Relaxed crystal structures

InGeSbO6 (P312), relaxed in r2SCAN+rVV10:
{"group": "P312", "cell": {"a": 5.051, "c": 4.575}, "sites": [["In", "1a", 0, 0, 0], ["Sb", "1d", "1/3", "2/3", 0.5], ["Ge", "1f", "2/3", "1/3", 0.5], ["O", "6l", 0.3636, 0.012, 0.2705]]}

NiInAsO6 (P312), relaxed in r2SCAN+rVV10:
{"group": "P312", "cell": {"a": 4.798, "c": 4.583}, "sites": [["In", "1a", 0, 0, 0], ["Ni", "1d", "1/3", "2/3", 0.5], ["As", "1f", "2/3", "1/3", 0.5], ["O", "6l", 0.3687, 0.004, 0.2782]]}

NiInSbO6 (P312), relaxed in r2SCAN+rVV10:
{"group": "P312", "cell": {"a": 4.987, "c": 4.593}, "sites": [["In", "1a", 0, 0, 0], ["Ni", "1d", "1/3", "2/3", 0.5], ["Sb", "1f", "2/3", "1/3", 0.5], ["O", "6l", 0.3509, -0.0162, 0.2706]]}

NiInAsO6 (P-31c), relaxed in r2SCAN+rVV10:
{"group": "P-31c", "cell": {"a": 4.798, "c": 9.167}, "sites": [["In", "2b", 0, 0, 0], ["Ni", "2c", "1/3", "2/3", 0.25], ["As", "2d", "2/3", "1/3", 0.25], ["O", "12i", 0.3689, 0.004, 0.139]]}

NiInAsO6 (P42nm), relaxed in r2SCAN+rVV10:
{"group": "P4_2nm", "cell": {"a": 4.506, "c": 8.927}, "sites": [["In", "2a", 0, 0, 0], ["Ni", "2a", 0, 0, 0.3328], ["As", "2a", 0, 0, 0.6668], ["O", "4c", 0.3259, 0.3259, 0.0024], ["O", "4c", 0.2975, 0.2975, 0.3156], ["O", "4c", 0.2906, 0.2906, 0.6784]]}
